Relaxed structures from a DFT study of TiCp(NMe2)3 adsorbed on bare Cu(111)

They can include metastable forms and reference structures, such as a clean host or a free molecule. Learned potentials proposed many of the starting structures, and made any amorphous part.

A slab (C11Cu108H23N3Ti), relaxed in r2SCAN+rVV10 with the first 54 atoms held:
146
Lattice="13.0813 0 0 -6.5407 11.3288 0 0 0 30" pbc="T T F"
Cu 2.907 0 5
Cu 7.267 0 5
Cu 11.628 0 5
Cu 0.727 1.259 5
Cu 5.087 1.259 5
Cu 9.448 1.259 5
Cu -1.454 2.518 5
Cu 2.907 2.518 5
Cu 7.267 2.518 5
Cu 0.727 3.776 5
Cu 5.087 3.776 5
Cu 9.448 3.776 5
Cu -1.454 5.035 5
Cu 2.907 5.035 5
Cu 7.267 5.035 5
Cu -3.634 6.294 5
Cu 0.727 6.294 5
Cu 5.087 6.294 5
Cu -1.454 7.553 5
Cu 2.907 7.553 5
Cu 7.267 7.553 5
Cu -3.634 8.811 5
Cu 0.727 8.811 5
Cu 5.087 8.811 5
Cu -5.814 10.07 5
Cu -1.454 10.07 5
Cu 2.907 10.07 5
Cu 1.454 0 7.056
Cu 5.814 0 7.056
Cu 10.174 0 7.056
Cu -0.727 1.259 7.056
Cu 3.634 1.259 7.056
Cu 7.994 1.259 7.056
Cu 1.454 2.518 7.056
Cu 5.814 2.518 7.056
Cu 10.174 2.518 7.056
Cu -0.727 3.776 7.056
Cu 3.634 3.776 7.056
Cu 7.994 3.776 7.056
Cu -2.907 5.035 7.056
Cu 1.454 5.035 7.056
Cu 5.814 5.035 7.056
Cu -0.727 6.294 7.056
Cu 3.634 6.294 7.056
Cu 7.994 6.294 7.056
Cu -2.907 7.553 7.056
Cu 1.454 7.553 7.056
Cu 5.814 7.553 7.056
Cu -5.087 8.811 7.056
Cu -0.727 8.811 7.056
Cu 3.634 8.811 7.056
Cu -2.907 10.07 7.056
Cu 1.454 10.07 7.056
Cu 5.814 10.07 7.056
Cu 2.177 1.245 9.096
Cu 6.534 1.245 9.099
Cu 10.895 1.248 9.114
Cu -0.009 2.504 9.104
Cu 4.353 2.504 9.102
Cu 8.712 2.503 9.099
Cu 2.17 3.762 9.11
Cu 6.534 3.765 9.097
Cu 10.894 3.762 9.102
Cu -0.007 5.021 9.099
Cu 4.352 5.021 9.102
Cu 8.711 5.025 9.095
Cu -2.189 6.281 9.098
Cu 2.174 6.279 9.099
Cu 6.533 6.281 9.099
Cu -0.01 7.542 9.094
Cu 4.352 7.538 9.098
Cu 8.712 7.541 9.099
Cu -2.189 8.799 9.099
Cu 2.17 8.797 9.096
Cu 6.532 8.796 9.099
Cu -4.367 10.056 9.097
Cu -0.008 10.056 9.099
Cu 4.351 10.056 9.1
Cu -2.186 11.315 9.1
Cu 2.173 11.315 9.101
Cu 6.532 11.312 9.096
Cu 0.721 1.235 11.118
Cu 5.078 1.235 11.14
Cu 9.429 1.237 11.14
Cu 2.9 2.49 11.143
Cu 7.251 2.5 11.137
Cu 0.702 3.756 11.148
Cu 5.079 3.756 11.138
Cu 9.431 3.764 11.122
Cu -1.468 5.021 11.134
Cu 2.897 5.016 11.142
Cu 7.255 5.016 11.14
Cu 0.71 6.282 11.122
Cu 5.077 6.274 11.138
Cu 9.433 6.276 11.136
Cu -1.466 7.536 11.136
Cu 2.895 7.536 11.136
Cu 7.256 7.531 11.141
Cu -3.644 8.789 11.141
Cu 0.714 8.79 11.141
Cu 5.076 8.784 11.137
Cu -1.465 10.048 11.141
Cu 2.892 10.044 11.135
Cu 7.262 10.043 11.133
Cu -3.643 11.302 11.136
Cu 0.711 11.305 11.137
Cu 5.078 11.299 11.135
Cu 11.621 2.511 11.161
H 11.75 0.179 13.304
H 9.728 1.232 13.328
H 2.532 4.773 13.309
H 2.461 2.364 13.453
H 10.044 4.735 13.799
H -0.783 6.133 13.76
H 1.32 5.76 14.137
H 0.056 0.753 14.233
C 12.052 0.666 14.26
C 9.972 1.748 14.285
H 9.415 2.682 14.295
C 1.95 4.882 14.254
N 11.393 1.944 14.407
C 2.116 2.56 14.492
N 1.202 3.684 14.531
C -1.204 5.655 14.634
C -2.402 4.917 14.656
H 1.663 1.647 14.875
H 2.703 5.081 15.034
H 9.578 1.089 15.076
H 3.021 2.764 15.084
H 5.233 11.289 15.058
Ti -0.613 3.379 15.217
C -0.655 5.639 15.94
C 10.481 4.441 15.974
H 0.274 6.095 16.247
H 9.667 3.819 16.314
N -0.083 2.367 16.779
C -1.525 4.898 16.769
H 11.22 1.257 16.909
H 1.715 3.409 17.074
C 12.05 1.58 17.537
C 1.005 2.797 17.63
H -1.381 4.692 17.819
H 12.532 0.687 17.959
H 1.543 1.931 18.043
H 11.633 2.149 18.385
H 0.646 3.388 18.49

A slab (C11Cu108H23N3Ti), relaxed in r2SCAN+rVV10 with the first 54 atoms held:
146
Lattice="13.0813 0 0 -6.5407 11.3288 0 0 0 30" pbc="T T F"
Cu 2.907 0 5
Cu 7.267 0 5
Cu 11.628 0 5
Cu 0.727 1.259 5
Cu 5.087 1.259 5
Cu 9.448 1.259 5
Cu -1.454 2.518 5
Cu 2.907 2.518 5
Cu 7.267 2.518 5
Cu 0.727 3.776 5
Cu 5.087 3.776 5
Cu 9.448 3.776 5
Cu -1.454 5.035 5
Cu 2.907 5.035 5
Cu 7.267 5.035 5
Cu -3.634 6.294 5
Cu 0.727 6.294 5
Cu 5.087 6.294 5
Cu -1.454 7.553 5
Cu 2.907 7.553 5
Cu 7.267 7.553 5
Cu -3.634 8.811 5
Cu 0.727 8.811 5
Cu 5.087 8.811 5
Cu -5.814 10.07 5
Cu -1.454 10.07 5
Cu 2.907 10.07 5
Cu 1.454 0 7.056
Cu 5.814 0 7.056
Cu 10.174 0 7.056
Cu -0.727 1.259 7.056
Cu 3.634 1.259 7.056
Cu 7.994 1.259 7.056
Cu 1.454 2.518 7.056
Cu 5.814 2.518 7.056
Cu 10.174 2.518 7.056
Cu -0.727 3.776 7.056
Cu 3.634 3.776 7.056
Cu 7.994 3.776 7.056
Cu -2.907 5.035 7.056
Cu 1.454 5.035 7.056
Cu 5.814 5.035 7.056
Cu -0.727 6.294 7.056
Cu 3.634 6.294 7.056
Cu 7.994 6.294 7.056
Cu -2.907 7.553 7.056
Cu 1.454 7.553 7.056
Cu 5.814 7.553 7.056
Cu -5.087 8.811 7.056
Cu -0.727 8.811 7.056
Cu 3.634 8.811 7.056
Cu -2.907 10.07 7.056
Cu 1.454 10.07 7.056
Cu 5.814 10.07 7.056
Cu 2.175 1.245 9.094
Cu 6.533 1.245 9.097
Cu 10.891 1.247 9.093
Cu -0.008 2.503 9.091
Cu 4.355 2.505 9.098
Cu 8.716 2.503 9.091
Cu 2.173 3.764 9.088
Cu 6.534 3.762 9.095
Cu 4.356 5.023 9.097
Cu 8.712 5.022 9.089
Cu -2.173 6.258 9.143
Cu 2.166 6.279 9.102
Cu 6.534 6.285 9.093
Cu -0.005 7.538 9.096
Cu 4.355 7.539 9.096
Cu 8.715 7.542 9.088
Cu -2.187 8.795 9.093
Cu 2.176 8.799 9.092
Cu 6.534 8.8 9.097
Cu -4.369 10.061 9.096
Cu -0.009 10.06 9.091
Cu 4.352 10.056 9.095
Cu -2.189 11.318 9.096
Cu 2.171 11.315 9.094
Cu 6.531 11.314 9.096
Cu -2.172 3.788 9.152
Cu -0.032 5.026 9.152
Cu 0.724 1.229 11.126
Cu 5.077 1.238 11.139
Cu 9.433 1.234 11.13
Cu 2.902 2.49 11.132
Cu 7.25 2.493 11.134
Cu 11.621 2.478 11.113
Cu 0.731 3.746 11.108
Cu 5.079 3.754 11.137
Cu 9.415 3.753 11.107
Cu 2.904 5.01 11.12
Cu 7.244 5.019 11.125
Cu 5.079 6.275 11.134
Cu 9.422 6.286 11.105
Cu -1.459 7.546 11.123
Cu 2.905 7.54 11.124
Cu 7.254 7.536 11.138
Cu -3.648 8.797 11.122
Cu 0.719 8.804 11.114
Cu 5.08 8.794 11.135
Cu 7.257 10.05 11.141
Cu -1.464 10.059 11.127
Cu 2.897 10.055 11.135
Cu -3.643 11.307 11.139
Cu 0.716 11.31 11.14
Cu 5.076 11.3 11.133
Cu 0.717 6.288 11.153
Cu -1.443 5.04 11.503
H 11.375 2.648 13.3
H 9.524 3.918 13.322
H 2.44 4.842 13.336
H 2.884 7.208 13.404
H -2.738 7.739 13.508
H -0.34 8.883 13.633
H -0.096 3.261 13.691
N -1.638 4.729 13.74
H 9.524 5.648 13.7
C -1.152 3.356 13.947
C 9.992 4.697 13.954
H 1.733 8.316 14.157
C 2.236 7.361 14.288
C 2.049 5.012 14.359
N 1.31 6.262 14.428
C -2.117 7.802 14.394
C -0.85 8.41 14.461
H 1.433 4.153 14.626
Ti -0.533 6.059 14.934
H -1.298 3.014 14.98
H 9.721 4.435 14.988
H 2.917 5.031 15.032
H 2.911 7.423 15.155
C -2.426 7.288 15.675
C -0.37 8.274 15.787
H -3.322 6.748 15.944
H 0.584 8.615 16.157
N -0.241 4.959 16.496
C -1.351 7.593 16.539
H -2.259 4.354 16.594
H 1.735 5.565 16.877
C -1.367 4.412 17.22
C 0.891 5.103 17.385
H -1.149 3.395 17.573
H -1.278 7.329 17.583
H 1.21 4.126 17.773
H -1.617 5.017 18.107
H 0.637 5.728 18.258

A slab (C11Cu108H23N3Ti), relaxed in r2SCAN+rVV10 with the first 54 atoms held:
146
Lattice="13.0813 0 0 -6.5407 11.3288 0 0 0 30" pbc="T T F"
Cu 2.907 0 5
Cu 7.267 0 5
Cu 11.628 0 5
Cu 0.727 1.259 5
Cu 5.087 1.259 5
Cu 9.448 1.259 5
Cu -1.454 2.518 5
Cu 2.907 2.518 5
Cu 7.267 2.518 5
Cu 0.727 3.776 5
Cu 5.087 3.776 5
Cu 9.448 3.776 5
Cu -1.454 5.035 5
Cu 2.907 5.035 5
Cu 7.267 5.035 5
Cu -3.634 6.294 5
Cu 0.727 6.294 5
Cu 5.087 6.294 5
Cu -1.454 7.553 5
Cu 2.907 7.553 5
Cu 7.267 7.553 5
Cu -3.634 8.811 5
Cu 0.727 8.811 5
Cu 5.087 8.811 5
Cu -5.814 10.07 5
Cu -1.454 10.07 5
Cu 2.907 10.07 5
Cu 1.454 0 7.056
Cu 5.814 0 7.056
Cu 10.174 0 7.056
Cu -0.727 1.259 7.056
Cu 3.634 1.259 7.056
Cu 7.994 1.259 7.056
Cu 1.454 2.518 7.056
Cu 5.814 2.518 7.056
Cu 10.174 2.518 7.056
Cu -0.727 3.776 7.056
Cu 3.634 3.776 7.056
Cu 7.994 3.776 7.056
Cu -2.907 5.035 7.056
Cu 1.454 5.035 7.056
Cu 5.814 5.035 7.056
Cu -0.727 6.294 7.056
Cu 3.634 6.294 7.056
Cu 7.994 6.294 7.056
Cu -2.907 7.553 7.056
Cu 1.454 7.553 7.056
Cu 5.814 7.553 7.056
Cu -5.087 8.811 7.056
Cu -0.727 8.811 7.056
Cu 3.634 8.811 7.056
Cu -2.907 10.07 7.056
Cu 1.454 10.07 7.056
Cu 5.814 10.07 7.056
Cu 2.175 1.246 9.1
Cu 6.534 1.245 9.104
Cu 10.896 1.245 9.098
Cu -0.004 2.505 9.098
Cu 4.352 2.504 9.097
Cu 8.713 2.501 9.105
Cu 2.175 3.763 9.101
Cu 6.532 3.763 9.095
Cu 10.893 3.764 9.104
Cu -0.006 5.021 9.101
Cu 4.353 5.023 9.098
Cu 8.716 5.025 9.106
Cu -2.186 6.279 9.103
Cu 2.175 6.281 9.1
Cu 6.533 6.281 9.097
Cu -0.005 7.537 9.096
Cu 4.353 7.541 9.1
Cu 8.715 7.539 9.102
Cu -2.187 8.797 9.097
Cu 2.172 8.796 9.098
Cu 6.533 8.801 9.097
Cu -4.368 10.06 9.097
Cu -0.007 10.056 9.102
Cu 4.354 10.057 9.098
Cu -2.187 11.314 9.099
Cu 2.171 11.315 9.102
Cu 6.537 11.317 9.097
Cu 0.719 1.239 11.14
Cu 5.07 1.242 11.134
Cu 9.446 1.234 11.133
Cu 2.897 2.498 11.142
Cu 7.254 2.509 11.14
Cu 11.627 2.498 11.131
Cu 0.722 3.756 11.141
Cu 5.072 3.756 11.133
Cu 9.433 3.753 11.141
Cu -1.456 5.011 11.142
Cu 2.897 5.016 11.141
Cu 7.251 5.017 11.131
Cu 0.719 6.274 11.139
Cu 5.075 6.275 11.137
Cu 9.441 6.281 11.144
Cu -1.455 7.54 11.131
Cu 2.897 7.53 11.141
Cu 7.251 7.537 11.13
Cu -3.644 8.802 11.13
Cu 0.718 8.789 11.139
Cu 5.078 8.79 11.142
Cu 2.9 10.041 11.13
Cu -1.466 10.051 11.139
Cu 7.26 10.05 11.14
Cu -3.644 11.312 11.142
Cu 0.712 11.308 11.145
Cu 5.087 11.304 11.13
H 9.552 0.865 13.238
H -3.237 6.325 13.172
H 7.244 0.417 13.335
H -1.761 4.413 13.626
H 6.468 5.594 13.781
H 5.509 3.126 13.94
H 8.349 6.536 14.109
C 9.384 6.213 14.19
C 9.528 1.262 14.284
C 7.238 0.774 14.393
H 10.318 2.007 14.353
H 6.228 1.116 14.607
N 8.226 1.797 14.59
C -2.141 4.533 14.662
N 9.527 4.867 14.661
C 6.405 5.007 14.688
C 5.887 3.702 14.773
H -3.143 6.932 14.814
H 9.789 0.406 14.927
H 0.909 11.21 15.002
H -1.547 5.337 15.12
H -1.943 3.613 15.21
Ti 8.233 3.579 15.389
C 6.83 5.397 15.983
C 5.991 3.277 16.119
H 7.295 6.336 16.245
H 5.709 2.309 16.508
C 6.564 4.329 16.868
H 8.673 1.094 17.042
N 9.257 3.107 16.957
H 9.958 5.061 17.264
C 9.074 1.874 17.69
C 9.823 4.128 17.812
H 6.786 4.309 17.924
H 10.028 1.522 18.108
H 10.802 3.813 18.201
H 8.382 2.001 18.54
H 9.184 4.335 18.686

A slab (C11Cu108H23N3Ti), relaxed in r2SCAN+rVV10 with the first 54 atoms held:
146
Lattice="13.0813 0 0 -6.5407 11.3288 0 0 0 30" pbc="T T F"
Cu 2.907 0 5
Cu 7.267 0 5
Cu 11.628 0 5
Cu 0.727 1.259 5
Cu 5.087 1.259 5
Cu 9.448 1.259 5
Cu -1.454 2.518 5
Cu 2.907 2.518 5
Cu 7.267 2.518 5
Cu 0.727 3.776 5
Cu 5.087 3.776 5
Cu 9.448 3.776 5
Cu -1.454 5.035 5
Cu 2.907 5.035 5
Cu 7.267 5.035 5
Cu -3.634 6.294 5
Cu 0.727 6.294 5
Cu 5.087 6.294 5
Cu -1.454 7.553 5
Cu 2.907 7.553 5
Cu 7.267 7.553 5
Cu -3.634 8.811 5
Cu 0.727 8.811 5
Cu 5.087 8.811 5
Cu -5.814 10.07 5
Cu -1.454 10.07 5
Cu 2.907 10.07 5
Cu 1.454 0 7.056
Cu 5.814 0 7.056
Cu 10.174 0 7.056
Cu -0.727 1.259 7.056
Cu 3.634 1.259 7.056
Cu 7.994 1.259 7.056
Cu 1.454 2.518 7.056
Cu 5.814 2.518 7.056
Cu 10.174 2.518 7.056
Cu -0.727 3.776 7.056
Cu 3.634 3.776 7.056
Cu 7.994 3.776 7.056
Cu -2.907 5.035 7.056
Cu 1.454 5.035 7.056
Cu 5.814 5.035 7.056
Cu -0.727 6.294 7.056
Cu 3.634 6.294 7.056
Cu 7.994 6.294 7.056
Cu -2.907 7.553 7.056
Cu 1.454 7.553 7.056
Cu 5.814 7.553 7.056
Cu -5.087 8.811 7.056
Cu -0.727 8.811 7.056
Cu 3.634 8.811 7.056
Cu -2.907 10.07 7.056
Cu 1.454 10.07 7.056
Cu 5.814 10.07 7.056
Cu 2.172 1.246 9.099
Cu 6.536 1.246 9.099
Cu 10.891 1.242 9.096
Cu -0.007 2.508 9.102
Cu 4.354 2.505 9.098
Cu 8.713 2.502 9.097
Cu 2.172 3.764 9.101
Cu 6.535 3.763 9.1
Cu 10.891 3.765 9.096
Cu -0.006 5.02 9.113
Cu 4.356 5.022 9.095
Cu 8.712 5.024 9.099
Cu -2.188 6.282 9.101
Cu 2.172 6.282 9.1
Cu 6.533 6.28 9.1
Cu -0.007 7.539 9.102
Cu 4.354 7.538 9.098
Cu 8.712 7.54 9.098
Cu -2.187 8.8 9.097
Cu 2.174 8.798 9.099
Cu 6.532 8.799 9.102
Cu -4.369 10.056 9.098
Cu -0.006 10.057 9.098
Cu 4.353 10.056 9.103
Cu -2.183 11.316 9.094
Cu 2.172 11.313 9.1
Cu 6.533 11.318 9.109
Cu 5.081 1.238 11.135
Cu 9.431 1.239 11.139
Cu 0.72 1.252 11.143
Cu 2.902 2.497 11.134
Cu 7.254 2.497 11.141
Cu 11.611 2.493 11.118
Cu 5.079 3.758 11.137
Cu 9.426 3.754 11.131
Cu -1.474 5.017 11.134
Cu 2.904 5.017 11.125
Cu 7.254 5.015 11.141
Cu 0.718 6.281 11.143
Cu 5.076 6.274 11.142
Cu 9.43 6.276 11.137
Cu -1.467 7.537 11.136
Cu 2.9 7.535 11.138
Cu 7.254 7.531 11.139
Cu -3.642 8.789 11.134
Cu 0.717 8.797 11.138
Cu 5.074 8.789 11.139
Cu 2.893 10.05 11.141
Cu 7.256 10.049 11.139
Cu -1.463 10.051 11.139
Cu -3.634 11.31 11.118
Cu 0.716 11.309 11.142
Cu 5.069 11.309 11.146
Cu 0.726 3.747 11.159
H -1.376 4.716 13.299
H 0.493 6.031 13.329
H -5.684 10.546 13.302
H 11.827 0.418 13.514
H 3.629 1.539 13.73
H 3.419 4.185 13.813
H -4.226 11.168 14.088
H -1.498 3.212 14.216
C -5.292 11.005 14.239
C -1.094 4.223 14.259
C 0.806 5.599 14.308
N 0.34 4.243 14.434
H 1.889 5.679 14.362
C 12.195 0.592 14.547
N 0.535 0.887 14.549
C 3.407 2.121 14.615
C 3.301 3.523 14.661
H 11.611 1.399 14.985
H -1.619 4.782 15.05
H -5.431 10.237 15.017
H 0.359 6.259 15.07
H 5.442 11 15.111
Ti 1.121 2.63 15.238
C 3.16 1.619 15.917
C 2.987 3.896 15.989
H 3.145 0.579 16.208
H 2.81 4.9 16.347
N -0.006 2.628 16.811
C 2.911 2.719 16.767
H -0.218 4.713 16.923
H 0.133 0.555 17.115
C -0.287 3.832 17.561
C -0.101 1.465 17.667
H 2.676 2.669 17.82
H -1.297 3.797 17.995
H 11.965 1.367 18.08
H 0.417 3.964 18.401
H 0.587 1.529 18.527

The free adsorbate (C11H23N3Ti), relaxed in r2SCAN+rVV10:
38
C11H23N3Ti
Ti -0.171 0.304 -0.027
C -0.864 2.172 1.302
C -2.037 1.605 0.748
C -1.997 1.802 -0.649
C -0.799 2.473 -0.962
C -0.098 2.707 0.246
H -0.595 2.17 2.346
H -2.81 1.094 1.303
H -2.733 1.466 -1.362
H -0.481 2.752 -1.954
H 0.866 3.184 0.34
C 2.574 -0.655 -0.487
N 1.615 0.398 -0.783
C 2.26 1.387 -1.619
H 2.929 -1.135 -1.412
H 2.133 -1.419 0.149
H 3.463 -0.248 0.018
H 1.595 2.211 -1.86
H 2.599 0.942 -2.566
H 3.155 1.801 -1.128
C 1.094 -0.145 2.57
N 0.204 -0.7 1.574
C -0.448 -1.891 2.06
H 1.614 0.733 2.181
H 1.858 -0.879 2.865
H 0.56 0.151 3.487
H 0.29 -2.65 2.362
H -1.084 -2.318 1.286
H -1.071 -1.687 2.946
C -2.546 -1.337 -1.016
N -1.127 -1.063 -0.991
C -0.424 -2.035 -1.805
H -3.094 -0.675 -0.348
H -2.749 -2.371 -0.698
H -2.963 -1.231 -2.03
H -0.79 -2.024 -2.843
H 0.645 -1.832 -1.823
H -0.576 -3.056 -1.422

A slab (C11Cu108H23N3Ti), relaxed in rev-vdW-DF2 with the first 54 atoms held:
146
Lattice="13.2553 0 0 -6.6277 11.4794 0 0 0 30.399" pbc="T T F"
Cu 2.946 0 5.066
Cu 7.364 0 5.066
Cu 11.783 0 5.066
Cu 0.737 1.276 5.066
Cu 5.155 1.276 5.066
Cu 9.574 1.276 5.066
Cu -1.473 2.551 5.066
Cu 2.946 2.551 5.066
Cu 7.364 2.551 5.066
Cu 0.737 3.826 5.066
Cu 5.155 3.826 5.066
Cu 9.574 3.826 5.066
Cu -1.473 5.102 5.066
Cu 2.946 5.102 5.066
Cu 7.364 5.102 5.066
Cu -3.682 6.378 5.066
Cu 0.737 6.378 5.066
Cu 5.155 6.378 5.066
Cu -1.473 7.654 5.066
Cu 2.946 7.654 5.066
Cu 7.364 7.654 5.066
Cu -3.682 8.928 5.066
Cu 0.737 8.928 5.066
Cu 5.155 8.928 5.066
Cu -5.891 10.204 5.066
Cu -1.473 10.204 5.066
Cu 2.946 10.204 5.066
Cu 1.473 0 7.15
Cu 5.891 0 7.15
Cu 10.309 0 7.15
Cu -0.737 1.276 7.15
Cu 3.682 1.276 7.15
Cu 8.1 1.276 7.15
Cu 1.473 2.551 7.15
Cu 5.891 2.551 7.15
Cu 10.309 2.551 7.15
Cu -0.737 3.826 7.15
Cu 3.682 3.826 7.15
Cu 8.1 3.826 7.15
Cu -2.946 5.102 7.15
Cu 1.473 5.102 7.15
Cu 5.891 5.102 7.15
Cu -0.737 6.378 7.15
Cu 3.682 6.378 7.15
Cu 8.1 6.378 7.15
Cu -2.946 7.654 7.15
Cu 1.473 7.654 7.15
Cu 5.891 7.654 7.15
Cu -5.155 8.928 7.15
Cu -0.737 8.928 7.15
Cu 3.682 8.928 7.15
Cu -2.946 10.204 7.15
Cu 1.473 10.204 7.15
Cu 5.891 10.204 7.15
Cu 2.203 1.256 9.216
Cu 6.619 1.258 9.219
Cu 11.037 1.257 9.223
Cu -0.009 2.531 9.214
Cu 4.409 2.533 9.222
Cu 8.827 2.532 9.219
Cu 2.199 3.808 9.225
Cu 6.619 3.81 9.218
Cu 11.035 3.81 9.215
Cu -0.01 5.085 9.216
Cu 4.407 5.083 9.223
Cu 8.825 5.088 9.215
Cu -2.22 6.362 9.218
Cu 2.201 6.358 9.22
Cu 6.617 6.36 9.219
Cu -0.012 7.639 9.215
Cu 4.408 7.634 9.219
Cu 8.826 7.636 9.22
Cu -2.22 8.912 9.22
Cu 2.198 8.91 9.217
Cu 6.616 8.909 9.22
Cu -4.428 10.185 9.217
Cu -0.01 10.186 9.22
Cu 4.408 10.185 9.222
Cu -2.217 11.461 9.22
Cu 2.2 11.462 9.223
Cu 6.617 11.458 9.216
Cu 0.724 1.246 11.27
Cu 5.143 1.245 11.29
Cu 9.56 1.249 11.293
Cu 2.933 2.516 11.29
Cu 7.348 2.525 11.289
Cu 11.773 2.536 11.28
Cu 0.708 3.799 11.285
Cu 5.144 3.798 11.287
Cu 9.556 3.807 11.275
Cu -1.491 5.079 11.284
Cu 2.93 5.073 11.293
Cu 7.349 5.075 11.291
Cu 0.716 6.356 11.274
Cu 5.141 6.351 11.289
Cu 9.557 6.351 11.29
Cu -1.488 7.627 11.29
Cu 2.93 7.628 11.288
Cu 7.349 7.625 11.291
Cu -3.696 8.899 11.291
Cu 0.721 8.9 11.292
Cu 5.14 8.898 11.29
Cu -1.487 10.175 11.291
Cu 2.93 10.174 11.288
Cu 7.353 10.172 11.286
Cu -3.695 11.447 11.286
Cu 5.144 11.448 11.29
Cu 0.722 11.451 11.29
H 10.131 1.549 13.547
H 2.554 4.721 13.462
H 12.22 0.387 13.591
H 2.477 2.265 13.684
H -0.454 6.147 14.119
H -2.766 4.828 14.166
C 2.183 4.814 14.522
C 10.306 1.897 14.601
H 1.614 5.747 14.576
C 12.323 0.7 14.662
H 9.774 2.846 14.717
C 2.26 2.482 14.761
H 0.137 0.689 14.903
N 11.719 2.001 14.877
N 1.413 3.654 14.896
C -2.128 5.005 15.031
C -0.902 5.701 15.005
H 3.099 4.913 15.141
H 9.821 1.134 15.246
H 1.8 1.588 15.2
H 3.242 2.638 15.251
H 5.194 11.394 15.264
Ti -0.398 3.413 15.652
C -0.363 5.692 16.321
C -2.355 4.56 16.362
H 0.586 6.124 16.631
H 10.055 3.971 16.71
N 0.155 2.414 17.223
C -1.268 4.996 17.161
H 11.637 1.287 17.387
H 1.997 3.417 17.444
C -0.769 1.611 18.002
C 1.288 2.822 18.034
H -1.141 4.811 18.225
H -0.265 0.712 18.407
H 1.822 1.938 18.436
H -1.171 2.172 18.874
H 0.974 3.43 18.91

A slab (C11Cu108H23N3Ti), relaxed in vdW-DF2 with the first 54 atoms held:
146
Lattice="13.7917 0 0 -6.8958 11.9439 0 0 0 31.629" pbc="T T F"
Cu 3.065 0 5.271
Cu 7.662 0 5.271
Cu 12.259 0 5.271
Cu 0.766 1.327 5.271
Cu 5.363 1.327 5.271
Cu 9.961 1.327 5.271
Cu -1.533 2.655 5.271
Cu 3.065 2.655 5.271
Cu 7.662 2.655 5.271
Cu 0.767 3.981 5.271
Cu 5.363 3.981 5.271
Cu 9.961 3.981 5.271
Cu -1.533 5.308 5.271
Cu 3.065 5.308 5.271
Cu 7.662 5.308 5.271
Cu -3.831 6.636 5.271
Cu 0.766 6.636 5.271
Cu 5.363 6.636 5.271
Cu -1.533 7.963 5.271
Cu 3.065 7.963 5.271
Cu 7.662 7.963 5.271
Cu -3.831 9.289 5.271
Cu 0.767 9.289 5.271
Cu 5.363 9.289 5.271
Cu -6.13 10.617 5.271
Cu -1.533 10.617 5.271
Cu 3.065 10.617 5.271
Cu 1.533 0 7.439
Cu 6.13 0 7.439
Cu 10.726 0 7.439
Cu -0.766 1.327 7.439
Cu 3.831 1.327 7.439
Cu 8.428 1.327 7.439
Cu 1.533 2.655 7.439
Cu 6.13 2.655 7.439
Cu 10.726 2.655 7.439
Cu -0.766 3.981 7.439
Cu 3.831 3.981 7.439
Cu 8.428 3.981 7.439
Cu -3.065 5.308 7.439
Cu 1.533 5.308 7.439
Cu 6.13 5.308 7.439
Cu -0.767 6.636 7.439
Cu 3.831 6.636 7.439
Cu 8.428 6.636 7.439
Cu -3.065 7.963 7.439
Cu 1.533 7.963 7.439
Cu 6.13 7.963 7.439
Cu -5.363 9.289 7.439
Cu -0.767 9.289 7.439
Cu 3.831 9.289 7.439
Cu -3.065 10.617 7.439
Cu 1.533 10.617 7.439
Cu 6.13 10.617 7.439
Cu 2.284 1.298 9.588
Cu 6.879 1.299 9.588
Cu 11.476 1.298 9.593
Cu -0.015 2.626 9.592
Cu 4.583 2.626 9.589
Cu 9.177 2.626 9.588
Cu 2.284 3.953 9.589
Cu 6.88 3.955 9.588
Cu 11.476 3.953 9.586
Cu -0.015 5.279 9.588
Cu 4.585 5.28 9.587
Cu 9.178 5.282 9.588
Cu -2.317 6.61 9.587
Cu 2.283 6.608 9.587
Cu 6.88 6.609 9.591
Cu -0.019 7.936 9.586
Cu 4.581 7.934 9.589
Cu 9.177 7.936 9.591
Cu -2.316 9.262 9.591
Cu 2.28 9.258 9.586
Cu 6.88 9.262 9.59
Cu -4.613 10.589 9.59
Cu -0.018 10.587 9.588
Cu 4.581 10.589 9.59
Cu -2.315 11.916 9.591
Cu 2.281 11.915 9.588
Cu 6.879 11.915 9.589
Cu 0.746 1.284 11.747
Cu 9.928 1.284 11.742
Cu 3.046 2.608 11.745
Cu 7.633 2.615 11.745
Cu 12.235 2.619 11.749
Cu 0.749 3.941 11.744
Cu 9.935 3.941 11.742
Cu -1.56 5.27 11.737
Cu 3.049 5.272 11.739
Cu 0.741 6.601 11.739
Cu 5.34 9.244 11.748
Cu 3.036 10.567 11.737
Cu 7.64 10.573 11.749
Cu 0.734 11.898 11.742
Cu 5.34 11.9 11.748
Cu 5.339 1.284 11.752
Cu 5.34 3.94 11.752
Cu 7.639 5.266 11.753
Cu 5.342 6.594 11.752
Cu 9.935 6.594 11.751
Cu -1.558 7.92 11.752
Cu 3.04 7.92 11.752
Cu 7.638 7.92 11.752
Cu -3.855 9.247 11.752
Cu 0.74 9.247 11.752
Cu -1.559 10.573 11.752
Cu -3.856 11.901 11.754
H 12.078 0.086 14.249
H 9.773 1.083 14.223
H 1.111 4.056 14.153
H -1.945 5.568 14.719
H 9.654 4.064 14.882
H 1.492 1.73 15.076
H 0.16 5.207 15.1
C 0.825 4.353 15.183
C 12.09 0.253 15.343
C 9.877 1.154 15.325
H 13.128 0.382 15.641
C -2.371 5.182 15.633
H 9.53 0.191 15.73
N 11.266 1.414 15.706
H 9.203 1.933 15.671
C 10.252 4.39 15.719
H 1.755 4.681 15.674
H 4.812 11.276 15.809
N 0.212 3.233 15.898
C 1.225 2.168 16.053
H 2.15 2.575 16.488
Ti -1.641 2.961 16.582
H 0.863 1.375 16.703
C -1.87 5.379 16.954
C 10.025 4.085 17.092
H -0.986 5.936 17.223
H 9.22 3.485 17.489
C 11.051 4.709 17.856
H 11.158 0.542 18.216
N -1.173 2.066 18.27
H 0.377 3.437 18.714
C 11.823 1.024 18.931
H -2.638 4.672 18.929
C -0.23 2.682 19.215
H 12.476 0.258 19.375
H 0.445 1.925 19.64
H 11.21 1.438 19.749
H -0.751 3.163 20.058
